Relaxed surfaces of SrRu2Ge2B (P4/mmm)

Miller indices refer to the conventional cell with roughly a = 4.2 Å, c = 5.7 Å. A slab's termination, or an adsorbate's site, needn't be the most stable one. Unless it was free, the lattice is the bulk crystal's, which may come from another functional.

A (001) slab (6 B, 12 Ge, 12 Ru and 6 Sr atoms), relaxed in r2SCAN:
36
Lattice="5.9117 0 0 0 5.9117 0 0 0 32.4402" pbc="T T F"
Sr 0 0 7.846
Ge 2.956 0 8.979
Ge 0 2.956 8.979
B 2.956 2.956 10.121
B 0 0 10.502
Ru 1.485 1.485 10.61
Ru 4.427 1.485 10.61
Ru 1.485 4.427 10.61
Ru 4.427 4.427 10.61
Ge 2.956 0 12.017
Ge 0 2.956 12.017
Sr 2.956 2.956 13.291
Sr 0 0 13.371
Ge 2.956 0 14.714
Ge 0 2.956 14.714
Ru 1.478 1.478 16.22
Ru 4.434 1.478 16.22
B 2.956 2.956 16.188
Ru 1.478 4.434 16.22
Ru 4.434 4.434 16.22
B 0 0 16.252
Ge 2.956 0 17.726
Ge 0 2.956 17.726
Sr 0 0 19.15
Sr 2.956 2.956 19.069
Ge 2.956 0 20.423
Ge 0 2.956 20.423
Ru 1.471 1.471 21.83
Ru 4.44 1.471 21.83
Ru 1.471 4.44 21.83
Ru 4.44 4.44 21.83
B 2.956 2.956 21.938
B 0 0 22.319
Ge 2.956 0 23.461
Ge 0 2.956 23.461
Sr 2.956 2.956 24.594

A (111) slab (10 B, 20 Ge, 20 Ru and 10 Sr atoms), relaxed in r2SCAN:
60
Lattice="7.0524 0 0 2.097 10.7348 0 0 0 28.5102" pbc="T T F"
B 1.209 0.567 8.021
Ge 6.691 9.567 8.35
Ge 2.127 4.277 8.385
Sr 4.557 2.101 8.636
Sr 2.119 7.495 8.671
Ru 1.19 2.156 9.185
Ru 6.97 4.802 9.225
Ru 5.689 7.547 9.221
Ru 4.502 10.246 9.185
Ge 4.487 5.324 9.462
Ge 8.927 10.633 9.584
B 6.751 3.142 10.183
B 4.306 8.475 10.195
Ge 2.339 1.08 11.032
Ge 6.889 6.439 10.984
Ru 6.875 1.54 11.635
Sr 2.109 4.241 11.632
Ru 3.147 9.591 11.637
Sr 6.675 9.584 11.637
Ru 5.579 4.222 11.656
Ru 4.351 6.874 11.659
Ge 4.458 2.053 12.239
Ge 1.971 7.424 12.233
B 4.376 5.276 12.922
B 8.967 10.65 12.916
Ge 6.822 3.157 13.607
Ge 4.345 8.509 13.616
Ru 5.641 0.966 14.244
Sr 6.663 6.331 14.24
Sr 2.105 0.972 14.27
Ru 4.384 3.652 14.255
Ru 3.127 6.338 14.266
Ru 1.907 9.019 14.255
Ge 1.947 4.146 14.903
Ge 6.521 9.529 14.894
B 4.393 2.028 15.588
B 1.899 7.388 15.595
Ge 4.311 5.251 16.271
Ge 8.895 10.614 16.277
Ru 4.418 0.43 16.851
Ru 3.19 3.082 16.854
Sr 6.66 3.063 16.878
Ru 1.894 5.763 16.875
Ru 7.718 8.447 16.873
Sr 4.191 8.455 16.873
Ge 1.879 0.865 17.526
Ge 6.43 6.223 17.479
B 2.018 4.162 18.327
B 6.559 9.563 18.316
Ge 1.939 7.406 18.926
Ge 4.282 1.98 19.048
Ru 1.799 2.501 19.285
Ru 7.579 5.148 19.326
Ru 6.364 7.792 19.325
Ru 5.177 10.491 19.29
Sr 8.747 10.543 19.839
Sr 4.211 5.203 19.874
Ge 6.642 3.027 20.125
Ge 4.175 8.472 20.161
B 7.559 6.736 20.489

A (100) slab (4 B, 8 Ge, 8 Ru and 4 Sr atoms), relaxed in r2SCAN with the first 12 atoms held:
24
Lattice="4.1802 0 0 0 5.6801 0 0 0 30.0306" pbc="T T F"
Sr 0 0 11.88
B 0 2.84 11.88
Ru 2.09 2.84 11.88
Ge 2.09 1.326 13.97
Ru 0 2.84 13.97
Ge 2.09 4.354 13.97
Sr 0 0 16.06
B 0 2.84 16.06
Ru 2.09 2.84 16.06
Ge 2.09 1.326 18.15
Ru 0 2.84 18.15
Ge 2.09 4.354 18.15
Sr 0 0 7.542
B 0 2.84 7.514
Ru 2.09 2.84 7.851
Ge 2.09 1.35 9.769
Ge 2.09 4.33 9.769
Ru 0 2.84 9.861
Ru 2.09 2.84 20.169
B 0 2.84 20.263
Sr 0 0 20.466
Ru 0 2.84 22.179
Ge 2.09 1.532 22.57
Ge 2.09 4.148 22.57

A (101) slab (10 B, 20 Ge, 20 Ru and 10 Sr atoms), relaxed in r2SCAN:
60
Lattice="4.1802 0 0 0 14.1049 0 0 0 32.2337" pbc="T T F"
B 0 2.327 7.655
Ru 2.09 2.241 7.886
Ge 2.09 7.561 8.436
Ge 2.09 14.007 8.466
Sr 0 4.731 9.125
Sr 0 11.693 9.179
Ru 0 1.064 9.479
Ru 0 8.13 9.588
Ge 2.09 9.382 10.233
Ge 2.09 2.288 10.282
B 0 13.868 11.008
B 0 6.892 11.057
Ru 2.09 6.855 11.14
Ru 2.09 13.945 11.137
Ge 2.09 4.446 11.794
Ge 2.09 11.49 11.807
Sr 0 2.1 12.703
Sr 0 9.162 12.736
Ru 0 5.59 12.779
Ru 0 12.654 12.756
Ge 2.09 6.811 13.63
Ge 2.09 13.881 13.643
B 0 4.37 14.423
Ru 2.09 4.372 14.446
B 0 11.435 14.419
Ru 2.09 11.452 14.449
Ge 2.09 1.933 15.229
Ge 2.09 8.994 15.237
Ru 0 3.14 16.123
Sr 0 6.672 16.117
Ru 0 10.204 16.11
Sr 0 13.724 16.117
Ge 2.09 4.35 16.997
Ge 2.09 11.411 17.005
B 0 1.909 17.814
Ru 2.09 1.891 17.785
B 0 8.974 17.81
Ru 2.09 8.972 17.788
Ge 2.09 6.532 18.604
Ge 2.09 13.567 18.591
Ru 0 0.689 19.477
Sr 0 4.182 19.498
Ru 0 7.754 19.454
Sr 0 11.243 19.531
Ge 2.09 1.854 20.427
Ge 2.09 8.898 20.44
Ru 2.09 6.489 21.094
Ru 2.09 13.504 21.097
B 0 6.451 21.176
B 0 13.581 21.226
Ge 2.09 3.961 22.001
Ge 2.09 11.055 21.952
Ru 0 5.214 22.646
Ru 0 12.279 22.754
Sr 0 1.651 23.054
Sr 0 8.612 23.109
Ge 2.09 5.783 23.798
Ge 2.09 13.441 23.767
Ru 2.09 11.102 24.348
B 0 11.017 24.578

A (113) slab (14 B, 28 Ge, 28 Ru and 14 Sr atoms), relaxed in r2SCAN:
84
Lattice="10.9377 0 0 -3.1952 11.3834 0 0 0 26.5603" pbc="T T F"
B 0.363 0.104 7.533
Ge 6.047 10.91 7.935
Ge 7.901 5.285 8.091
Sr 3.08 10.073 8.413
Sr 4.724 4.397 8.473
Ru -0.061 1.518 8.82
Ge 1.439 3.482 8.835
Ru -0.911 4.247 8.793
Ru -1.764 7.282 8.792
Ge -0.161 9.16 8.827
Ru -2.461 10.057 8.819
B 9.106 2.524 9.018
B 7.491 8.275 9.018
Ge 6.109 1.698 9.551
Ge 4.5 7.42 9.56
Sr 2.993 0.839 9.892
Sr 1.395 6.534 9.908
Ru 8.443 0.842 10.184
Ru 7.601 3.667 10.172
Ru 6.798 6.514 10.169
Ru 6.046 9.368 10.181
Ge 9.263 5.67 10.576
Ge 7.636 11.355 10.668
B 4.414 10.45 10.81
B 6.03 4.761 10.858
Ge 2.856 3.878 11.16
Ge 1.263 9.558 11.161
Ru 6.023 0.153 11.698
Sr -0.234 3.016 11.706
Ru 5.209 2.989 11.706
Ru 4.413 5.85 11.712
Sr -1.823 8.686 11.703
Ru 3.632 8.696 11.707
Ge 7.585 2.136 12.149
Ge 5.997 7.817 12.147
B 4.384 1.225 12.397
B 2.785 6.927 12.397
Ge -0.324 6.052 12.844
Ge 1.271 0.354 12.855
Ru 2.827 2.33 13.284
Ru 2.028 5.174 13.28
Sr 7.497 5.174 13.28
Ru 1.23 8.019 13.277
Ru 0.431 10.866 13.28
Sr 5.899 10.866 13.28
Ge 4.38 4.297 13.716
Ge 2.786 9.995 13.705
B 1.272 3.422 14.163
B -0.327 9.123 14.163
Ge 8.997 2.532 14.413
Ge 7.409 8.212 14.412
Ru -0.356 4.499 14.848
Ru 0.425 1.653 14.853
Sr 5.88 1.662 14.857
Sr 4.291 7.332 14.854
Ru -1.152 7.359 14.855
Ru -1.967 10.196 14.862
Ge 2.793 0.791 15.399
Ge 1.201 6.471 15.401
B 8.964 5.587 15.702
B 7.385 11.282 15.75
Ge 4.163 10.377 15.893
Ge 5.731 4.679 15.985
Ru 8.948 0.981 16.379
Ru 8.196 3.834 16.391
Ru 7.393 6.682 16.388
Ru 6.551 9.506 16.376
Sr 2.661 3.815 16.652
Sr 1.064 9.509 16.669
Ge -0.444 2.929 17.001
Ge -2.052 8.651 17.009
B 7.503 2.074 17.542
B 5.888 7.825 17.542
Ru 6.518 0.292 17.741
Ge 4.218 1.189 17.733
Ge 2.617 6.867 17.725
Ru 4.118 8.831 17.74
Ru 5.821 3.067 17.768
Ru 4.967 6.101 17.767
Sr 0.976 0.275 18.147
Sr -0.668 5.952 18.087
Ge 7.093 5.064 18.469
Ge 5.752 10.822 18.625
B 3.693 10.244 19.027

A (111) slab (5 B, 10 Ge, 10 Ru and 5 Sr atoms), relaxed in r2SCAN with the first 12 atoms held:
30
Lattice="5.9117 0 0 2.9558 6.4031 0 0 0 27.8115" pbc="T T F"
Ru 1.478 0.473 11.633
Ru 4.434 0.473 11.633
Sr 2.956 3.674 11.633
Ge 5.912 4.851 12.245
B 2.956 6.193 12.944
Ge 2.956 1.133 13.643
Sr 5.912 2.31 14.255
Ru 4.434 5.511 14.255
Ru 7.39 5.511 14.255
Ge 2.956 3.486 14.867
B 5.912 4.829 15.566
Ge 2.956 6.172 16.265
B 5.912 1.233 8.015
Ge 2.956 3.593 8.255
Sr 5.912 4.964 8.536
Ru 1.465 1.901 9.165
Ru 4.446 1.901 9.165
Ge 2.956 6.089 9.599
B 2.956 0.943 10.17
Ge 5.912 2.529 11.011
Ru 4.442 4.198 16.847
Ru 7.381 4.198 16.847
Sr 2.956 0.919 16.908
Ge 5.912 2.084 17.49
B 2.956 3.499 18.285
Ge 5.912 4.676 19.019
Ru 1.497 2.645 19.27
Ru 4.415 2.645 19.27
Sr 2.956 5.945 19.762
Ge 2.956 0.906 20.145

A (102) slab (10 B, 20 Ge, 20 Ru and 10 Sr atoms), relaxed in r2SCAN:
60
Lattice="8.3604 0 0 0 10.1074 0 0 0 27.1457" pbc="T T F"
Ru 0 9.93 8.108
B 0 8.072 8.608
Sr 0 3.267 8.722
Ge 2.161 0.66 8.757
Ge 6.2 0.66 8.757
Sr 4.18 3.359 8.753
Ge 2.103 5.792 8.76
Ge 6.257 5.792 8.76
B 4.18 8.318 8.829
Ru 2.145 8.3 9.119
Ru 6.215 8.3 9.119
Ru 0 6.506 10.092
Ru 4.18 6.529 10.178
Ge 2.113 2.234 11.109
Ge 6.248 2.234 11.109
B 0 4.734 11.118
B 4.18 4.773 11.157
Sr 0 9.862 11.162
Sr 4.18 9.886 11.194
Ru 2.079 4.796 11.288
Ru 6.282 4.796 11.288
Ge 2.076 7.347 11.329
Ge 6.284 7.347 11.329
Ru 0 3.049 12.398
Ru 4.18 3.063 12.406
Ge 2.095 8.88 13.516
Ge 6.266 8.88 13.516
B 0 1.32 13.558
Ru 2.09 1.33 13.573
B 4.18 1.341 13.587
Ru 6.27 1.33 13.573
Ge 2.086 3.888 13.63
Ge 6.275 3.888 13.63
Sr 0 6.377 13.568
Sr 4.18 6.391 13.578
Ru 0 9.705 14.74
Ru 4.18 9.719 14.748
Ge 2.104 5.422 15.817
Ge 6.256 5.422 15.817
Ru 2.102 7.972 15.858
Ru 6.259 7.972 15.858
Ge 2.067 0.427 16.036
Ge 6.293 0.427 16.036
Sr 0 2.882 15.952
Sr 4.18 2.906 15.983
B 0 7.996 15.989
B 4.18 8.035 16.028
Ru 0 6.24 16.968
Ru 4.18 6.262 17.053
Ru 2.035 4.468 18.027
Ru 6.325 4.468 18.027
B 0 4.45 18.316
Ge 2.019 2.001 18.389
Ge 6.341 2.001 18.389
Ge 2.077 6.976 18.386
Ge 6.283 6.976 18.386
Sr 0 9.409 18.392
Sr 4.18 9.501 18.424
B 4.18 4.696 18.538
Ru 4.18 2.839 19.038

A (001) slab (3 B, 6 Ge, 6 Ru and 3 Sr atoms), relaxed in r2SCAN with the first 8 atoms held:
18
Lattice="4.1802 0 0 0 4.1802 0 0 0 31.1138" pbc="T T F"
Ge 2.09 2.09 12.054
Sr 0 0 13.38
Ge 2.09 2.09 14.706
B 0 0 16.22
Ru 2.09 0 16.22
Ru 0 2.09 16.22
Ge 2.09 2.09 17.734
Sr 0 0 19.06
Sr 0 0 7.792
Ge 2.09 2.09 8.985
B 0 0 10.496
Ru 2.09 0 10.579
Ru 0 2.09 10.579
Ge 2.09 2.09 20.375
Ru 2.09 0 21.775
Ru 0 2.09 21.775
B 0 0 22.145
Ge 2.09 2.09 23.316

A (113) slab (7 B, 14 Ge, 14 Ru and 7 Sr atoms), relaxed in r2SCAN with the first 16 atoms held:
42
Lattice="5.9117 0 0 2.9558 10.5307 0 0 0 26.2405" pbc="T T F"
Ge 2.956 3.779 11.208
Sr 2.956 0.575 11.686
Ru 4.434 5.84 11.686
Ru 7.39 5.84 11.686
Ge 5.912 7.901 12.163
B 5.912 4.596 12.483
Ge 5.912 1.29 12.803
Ru 1.478 3.351 13.28
Ru 4.434 3.351 13.28
Sr 2.956 8.616 13.28
Ge 2.956 5.412 13.758
B 2.956 2.107 14.077
Ge 5.912 9.332 14.397
Ru 1.478 0.862 14.874
Ru 4.434 0.862 14.874
Sr 5.912 6.127 14.874
B 5.912 0.226 7.482
Ge 2.956 8.661 7.916
Sr 2.956 5.624 8.434
Ru 1.496 0.281 8.76
Ru 4.415 0.281 8.76
Ge 2.956 2.26 8.814
B 5.912 9.371 8.947
Ge 5.912 6.308 9.559
Sr 5.912 3.09 9.944
Ru 4.452 8.351 10.183
Ru 7.371 8.351 10.183
Ge 2.956 10.392 10.61
B 2.956 7.079 10.785
Ge 5.912 2.884 15.405
B 2.956 10.114 15.662
Ge 2.956 6.772 15.964
Ru 4.429 8.901 16.394
Ru 7.394 8.901 16.394
Sr 2.956 3.566 16.597
Ge 2.956 0.357 16.99
B 5.912 7.674 17.45
Ge 5.912 4.349 17.698
Ru 4.48 6.361 17.761
Ru 7.343 6.361 17.761
Sr 5.912 0.948 18.084
Ge 2.956 8.17 18.469

A (112) slab (12 B, 24 Ge, 24 Ru and 12 Sr atoms), relaxed in r2SCAN:
72
Lattice="8.1982 0 0 0 11.8233 0 0 0 27.6875" pbc="T T F"
B 2.925 8.901 7.715
Sr 0.205 11.779 7.65
Ge 5.127 0.013 8.616
Ge 1.141 2.927 8.579
Ge 0.898 8.817 8.573
Ge 4.992 5.889 8.716
Ru 3.13 1.417 9.009
Ru 3.043 4.496 9.018
Ru 3.107 7.393 8.997
Ru 3.192 10.332 9.003
Sr 6.159 2.992 9.489
B 1.755 5.913 9.457
Sr 6.086 8.833 9.473
B 1.975 0.008 9.672
Ge 7.041 5.912 10.62
Ge 7.036 0.009 10.665
Ru 0.905 1.493 10.847
Ge 3.082 2.962 10.85
Ru 0.878 4.433 10.827
Ru 0.899 7.398 10.798
Ru 0.949 10.357 10.836
Ge 3.06 8.861 10.918
B 7.999 2.964 11.709
B 7.981 8.872 11.675
Sr 3.968 0.016 11.805
Sr 3.92 5.906 11.807
Ru 6.954 1.476 12.818
Ge 4.896 2.964 12.771
Ru 6.942 4.444 12.81
Ge 0.863 5.914 12.846
Ru 6.944 7.39 12.79
Ge 4.886 8.861 12.788
Ru 6.959 10.344 12.8
Ge 0.882 0.004 12.871
Sr 1.804 2.967 13.844
B 5.903 5.923 13.844
Sr 1.804 8.859 13.844
B 5.903 11.82 13.844
Ge 2.726 0.004 14.816
Ge 2.745 5.914 14.842
Ru 4.852 1.476 14.87
Ge 6.91 2.964 14.916
Ru 4.864 4.444 14.878
Ru 4.862 7.39 14.898
Ge 6.92 8.861 14.9
Ru 4.847 10.344 14.887
Sr 7.839 0.016 15.883
Sr 7.886 5.906 15.88
B 3.808 2.964 15.978
B 3.825 8.872 16.013
Ru 2.703 1.493 16.84
Ge 0.526 2.962 16.838
Ge 0.548 8.861 16.769
Ru 2.73 4.433 16.86
Ru 2.709 7.398 16.889
Ru 2.659 10.357 16.852
Ge 4.77 0.009 17.022
Ge 4.765 5.912 17.068
B 1.633 0.008 18.016
Sr 5.647 2.992 18.198
B 1.853 5.913 18.23
Sr 5.721 8.833 18.215
Ru 0.478 1.417 18.678
Ru 0.565 4.496 18.67
Ru 0.5 7.393 18.69
Ru 0.415 10.332 18.684
Ge 6.814 5.889 18.971
Ge 6.679 0.013 19.072
Ge 2.467 2.927 19.109
Ge 2.71 8.817 19.115
B 0.683 8.901 19.972
Sr 3.403 11.779 20.037

A (101) slab (5 B, 10 Ge, 10 Ru and 5 Sr atoms), relaxed in r2SCAN with the first 14 atoms held:
30
Lattice="4.1802 0 0 0 7.0524 0 0 0 31.4475" pbc="T T F"
Sr 0 2.097 12.75
Ru 0 5.623 12.75
Ge 2.09 6.842 13.647
B 0 4.384 14.433
Ru 2.09 4.384 14.433
Ge 2.09 1.926 15.22
Ru 0 3.146 16.117
Sr 0 6.672 16.117
Ge 2.09 4.365 17.014
B 0 1.907 17.8
Ru 2.09 1.907 17.8
Ge 2.09 6.501 18.586
Ru 0 0.668 19.484
Sr 0 4.194 19.484
B 0 2.049 7.623
Ru 2.09 2.19 7.878
Ge 2.09 6.936 8.49
Sr 0 4.595 9.043
Ru 0 1.152 9.552
Ge 2.09 2.31 10.302
B 0 6.73 10.939
Ru 2.09 6.9 11.139
Ge 2.09 4.451 11.814
Ge 2.09 1.841 20.428
Ru 2.09 6.485 21.109
B 0 6.4 21.152
Ge 2.09 3.888 22.198
Ru 0 5.231 22.665
Sr 0 1.534 22.97
Ge 2.09 5.943 23.749

A (201) slab (12 B, 24 Ge, 24 Ru and 12 Sr atoms), relaxed in r2SCAN:
72
Lattice="8.3604 0 0 0 12.1048 0 0 0 27.1691" pbc="T T F"
Sr 0 0.12 7.717
Ge 2.08 8.02 7.929
Ge 6.28 8.02 7.929
B 0 2.783 8.475
B 4.18 2.594 8.607
Ru 2.055 2.653 8.826
Ru 6.305 2.653 8.826
Ru 4.18 8.799 8.894
Ru 0 8.881 8.887
Ge 2.146 10.233 9.161
Ge 6.214 10.233 9.161
Sr 0 5.446 9.394
Sr 4.18 5.372 9.384
Ge 2.137 0.591 10.111
Ge 6.223 0.591 10.111
B 4.18 7.995 10.631
B 0 8.061 10.637
Ru 0 1.901 10.71
Ru 4.18 2.003 10.695
Ru 2.082 8.003 10.698
Ru 6.278 8.003 10.698
Ge 2.063 3.375 11.137
Ge 6.297 3.375 11.137
Sr 0 10.708 11.621
Sr 4.18 10.693 11.621
Ge 2.079 5.876 12.025
Ge 6.281 5.876 12.025
B 0 1.235 12.586
B 4.18 1.241 12.601
Ru 2.105 1.255 12.633
Ru 6.255 1.255 12.633
Ru 4.18 7.245 12.618
Ru 0 7.268 12.616
Ge 2.091 8.654 13.107
Ge 6.269 8.654 13.107
Sr 0 3.881 13.597
Sr 4.18 3.893 13.572
Ge 2.089 11.225 14.062
Ge 6.271 11.225 14.062
Ru 2.075 6.519 14.536
Ru 6.285 6.519 14.536
Ru 0 0.529 14.551
Ru 4.18 0.506 14.553
B 0 6.533 14.568
B 4.18 6.539 14.583
Ge 2.101 1.898 15.144
Ge 6.259 1.898 15.144
Sr 0 9.186 15.548
Sr 4.18 9.171 15.548
Ge 2.117 4.399 16.032
Ge 6.243 4.399 16.032
Ru 0 5.771 16.474
Ru 4.18 5.873 16.459
B 4.18 11.818 16.532
B 0 11.884 16.538
Ru 2.098 11.876 16.471
Ru 6.262 11.876 16.471
Ge 2.043 7.183 17.058
Ge 6.318 7.183 17.058
Sr 4.18 2.328 17.775
Sr 0 2.402 17.786
Ge 2.034 9.646 18.008
Ge 6.326 9.646 18.008
Ru 2.125 5.121 18.343
Ru 6.235 5.121 18.343
Ru 4.18 10.998 18.282
Ru 0 11.08 18.275
B 0 5.18 18.562
B 4.18 4.991 18.694
Ge 2.1 11.859 19.24
Ge 6.26 11.859 19.24
Sr 4.18 7.654 19.452

A (001) slab (4 B, 8 Ge, 8 Ru and 4 Sr atoms), relaxed in r2SCAN:
24
Lattice="5.9094 0 0 0 5.9094 0 0 0 26.7609" pbc="T T F"
Sr 0 0 7.874
Ge 2.955 0 8.994
Ge 0 2.955 8.994
B 2.955 2.955 10.144
B 0 0 10.548
Ru 1.484 1.484 10.616
Ru 4.425 1.484 10.616
Ru 1.484 4.425 10.616
Ru 4.425 4.425 10.616
Ge 2.955 0 12.032
Ge 0 2.955 12.032
Sr 2.955 2.955 13.314
Sr 0 0 13.447
Ge 2.955 0 14.729
Ge 0 2.955 14.729
Ru 1.47 1.47 16.145
Ru 4.439 1.47 16.145
Ru 1.47 4.439 16.145
Ru 4.439 4.439 16.145
B 2.955 2.955 16.213
B 0 0 16.617
Ge 2.955 0 17.766
Ge 0 2.955 17.766
Sr 2.955 2.955 18.887

A (001) slab with H2O added as an adsorbate (8 B, 16 Ge, 2 H, 1 O, 16 Ru and 8 Sr atoms), relaxed in r2SCAN with the first 26 atoms held:
51
Lattice="5.9094 5.9094 0 -5.9094 5.9094 0 0 0 26.7609" pbc="T T F"
Sr 0 0 6.624
Sr 0 5.909 6.624
Ge 0 2.955 7.744
Ge -2.955 5.909 7.744
Ge 2.955 5.909 7.744
Ge 0 8.864 7.744
B -2.955 2.955 8.894
B 2.955 2.955 8.894
B 0 0 9.298
B 0 5.909 9.298
Ru -1.484 1.484 9.366
Ru 1.484 1.484 9.366
Ru -4.425 4.425 9.366
Ru -1.484 4.425 9.366
Ru 1.484 4.425 9.366
Ru 4.425 4.425 9.366
Ru -1.484 7.394 9.366
Ru 1.484 7.394 9.366
Ge 0 2.955 10.782
Ge -2.955 5.909 10.782
Ge 2.955 5.909 10.782
Ge 0 8.864 10.782
Sr -2.955 2.955 12.064
Sr 2.955 2.955 12.064
Sr 0 0 12.197
Sr 0 5.909 12.197
Ge -0.004 2.954 13.474
Ge -2.952 5.907 13.475
Ge 2.955 5.913 13.474
Ge 0.003 8.861 13.475
Ru -1.471 1.471 14.896
Ru 1.471 1.471 14.882
Ru -4.441 4.441 14.889
Ru -1.47 4.437 14.903
Ru 1.471 4.439 14.891
Ru 4.438 4.438 14.882
Ru -1.47 7.379 14.893
Ru 1.472 7.379 14.904
B -2.955 2.955 15.005
B -2.954 8.863 14.97
B 0 0 15.361
B -0.001 5.91 15.37
Ge 0.013 2.962 16.501
Ge -2.956 5.913 16.507
Ge 2.949 5.896 16.502
Ge -0.004 8.864 16.506
Sr -2.948 8.857 17.648
Sr 2.934 8.883 17.716
H -0.667 1.77 18.769
H 4.167 6.588 18.783
O -1.458 1.479 19.268

A (001) slab with H2O added as an adsorbate (8 B, 16 Ge, 2 H, 1 O, 16 Ru and 8 Sr atoms), relaxed in r2SCAN with the first 26 atoms held:
51
Lattice="5.9094 5.9094 0 -5.9094 5.9094 0 0 0 26.7609" pbc="T T F"
Sr 0 0 6.624
Sr 0 5.909 6.624
Ge 0 2.955 7.744
Ge -2.955 5.909 7.744
Ge 2.955 5.909 7.744
Ge 0 8.864 7.744
B -2.955 2.955 8.894
B 2.955 2.955 8.894
B 0 0 9.298
B 0 5.909 9.298
Ru -1.484 1.484 9.366
Ru 1.484 1.484 9.366
Ru -4.425 4.425 9.366
Ru -1.484 4.425 9.366
Ru 1.484 4.425 9.366
Ru 4.425 4.425 9.366
Ru -1.484 7.394 9.366
Ru 1.484 7.394 9.366
Ge 0 2.955 10.782
Ge -2.955 5.909 10.782
Ge 2.955 5.909 10.782
Ge 0 8.864 10.782
Sr -2.955 2.955 12.064
Sr 2.955 2.955 12.064
Sr 0 0 12.197
Sr 0 5.909 12.197
Ge 0.005 2.953 13.476
Ge -2.955 5.912 13.477
Ge 2.955 5.909 13.474
Ge -0.005 8.862 13.476
Ru -1.469 1.472 14.889
Ru -1.469 4.439 14.886
Ru 1.469 4.442 14.89
Ru 4.441 4.442 14.89
Ru -4.437 7.38 14.904
Ru -1.472 7.38 14.904
Ru 1.469 7.382 14.889
Ru 1.469 10.348 14.886
B -2.955 2.956 14.958
B 2.955 2.957 14.99
B 0.002 5.908 15.364
B 5.908 5.908 15.364
Ge 0.002 2.952 16.514
Ge -2.955 5.892 16.509
Ge 2.955 5.92 16.499
Ge -0.002 8.861 16.514
Sr 2.955 8.842 17.634
Sr 2.955 3.021 17.695
H -3.7 6.71 19.392
H -2.21 6.71 19.392
O -2.955 7.233 19.729

A (001) slab with NH3 added as an adsorbate (8 B, 16 Ge, 3 H, 1 N, 16 Ru and 8 Sr atoms), relaxed in r2SCAN with the first 26 atoms held:
52
Lattice="5.9094 5.9094 0 -5.9094 5.9094 0 0 0 26.7609" pbc="T T F"
Sr 0 0 6.624
Sr 0 5.909 6.624
Ge 0 2.955 7.744
Ge -2.955 5.909 7.744
Ge 2.955 5.909 7.744
Ge 0 8.864 7.744
B -2.955 2.955 8.894
B 2.955 2.955 8.894
B 0 0 9.298
B 0 5.909 9.298
Ru -1.484 1.484 9.366
Ru 1.484 1.484 9.366
Ru -4.425 4.425 9.366
Ru -1.484 4.425 9.366
Ru 1.484 4.425 9.366
Ru 4.425 4.425 9.366
Ru -1.484 7.394 9.366
Ru 1.484 7.394 9.366
Ge 0 2.955 10.782
Ge -2.955 5.909 10.782
Ge 2.955 5.909 10.782
Ge 0 8.864 10.782
Sr -2.955 2.955 12.064
Sr 2.955 2.955 12.064
Sr 0 0 12.197
Sr 0 5.909 12.197
Ge 0.002 2.957 13.475
Ge -2.952 5.912 13.475
Ge 2.956 5.904 13.476
Ge -0.005 8.865 13.476
Ru -1.471 1.472 14.884
Ru 1.468 1.468 14.886
Ru -4.438 4.438 14.884
Ru -1.469 4.44 14.893
Ru 1.471 4.439 14.9
Ru 4.44 4.44 14.905
Ru -1.471 7.381 14.9
Ru 1.469 7.379 14.885
B -2.955 2.955 14.95
B 2.954 2.954 14.994
B 0.002 0.002 15.361
B 0.001 5.91 15.368
Ge 0 2.951 16.508
Ge -2.959 5.91 16.508
Ge 2.952 5.92 16.509
Ge 0.011 8.862 16.509
Sr -2.944 2.965 17.621
Sr -2.964 8.853 17.706
H 4.041 5.198 19.293
H -0.715 9.967 19.291
N 4.267 4.272 19.657
H 4.339 4.342 20.665

A (001) slab with NH3 added as an adsorbate (8 B, 16 Ge, 3 H, 1 N, 16 Ru and 8 Sr atoms), relaxed in r2SCAN with the first 26 atoms held:
52
Lattice="5.9094 5.9094 0 -5.9094 5.9094 0 0 0 26.7609" pbc="T T F"
Sr 0 0 6.624
Sr 0 5.909 6.624
Ge 0 2.955 7.744
Ge -2.955 5.909 7.744
Ge 2.955 5.909 7.744
Ge 0 8.864 7.744
B -2.955 2.955 8.894
B 2.955 2.955 8.894
B 0 0 9.298
B 0 5.909 9.298
Ru -1.484 1.484 9.366
Ru 1.484 1.484 9.366
Ru -4.425 4.425 9.366
Ru -1.484 4.425 9.366
Ru 1.484 4.425 9.366
Ru 4.425 4.425 9.366
Ru -1.484 7.394 9.366
Ru 1.484 7.394 9.366
Ge 0 2.955 10.782
Ge -2.955 5.909 10.782
Ge 2.955 5.909 10.782
Ge 0 8.864 10.782
Sr -2.955 2.955 12.064
Sr 2.955 2.955 12.064
Sr 0 0 12.197
Sr 0 5.909 12.197
Ge 0.002 2.953 13.475
Ge -2.953 5.915 13.477
Ge 2.957 5.908 13.475
Ge -0.005 8.863 13.477
Ru -1.468 1.468 14.895
Ru 1.472 1.472 14.898
B -2.955 2.955 14.949
Ru -4.441 4.441 14.886
Ru -1.472 4.437 14.885
Ru 1.467 4.442 14.886
Ru 4.437 4.438 14.898
Ru -1.468 7.378 14.908
Ru 1.473 7.381 14.885
B 2.954 2.955 14.991
B 0.001 -0.001 15.366
B 0.002 5.907 15.361
Ge 0.002 2.959 16.51
Ge -2.961 5.901 16.51
Ge 2.951 5.908 16.51
Ge 0.009 8.871 16.51
Sr -2.946 2.946 17.618
Sr 2.952 2.957 17.7
H -1.157 7.066 19.05
N -1.69 7.6 19.737
H -2.168 6.919 20.316
H -1.009 8.077 20.316

A (001) slab (6 B, 12 Ge, 12 Ru and 6 Sr atoms), relaxed in r2SCAN:
36
Lattice="5.9094 0 0 0 5.9094 0 0 0 32.4413" pbc="T T F"
Sr 0 0 7.844
Ge 2.955 0 8.978
Ge 0 2.955 8.978
B 2.955 2.955 10.12
B 0 0 10.5
Ru 1.484 1.484 10.609
Ru 4.425 1.484 10.609
Ru 1.484 4.425 10.609
Ru 4.425 4.425 10.609
Ge 2.955 0 12.016
Ge 0 2.955 12.016
Sr 2.955 2.955 13.29
Sr 0 0 13.371
Ge 2.955 0 14.715
Ge 0 2.955 14.715
Ru 1.477 1.477 16.221
Ru 4.432 1.477 16.221
B 2.955 2.955 16.189
Ru 1.477 4.432 16.221
Ru 4.432 4.432 16.221
B 0 0 16.252
Ge 2.955 0 17.727
Ge 0 2.955 17.727
Sr 2.955 2.955 19.071
Sr 0 0 19.151
Ge 2.955 0 20.425
Ge 0 2.955 20.425
Ru 1.471 1.471 21.832
Ru 4.439 1.471 21.832
Ru 1.471 4.439 21.832
Ru 4.439 4.439 21.832
B 2.955 2.955 21.941
B 0 0 22.321
Ge 2.955 0 23.464
Ge 0 2.955 23.464
Sr 2.955 2.955 24.598
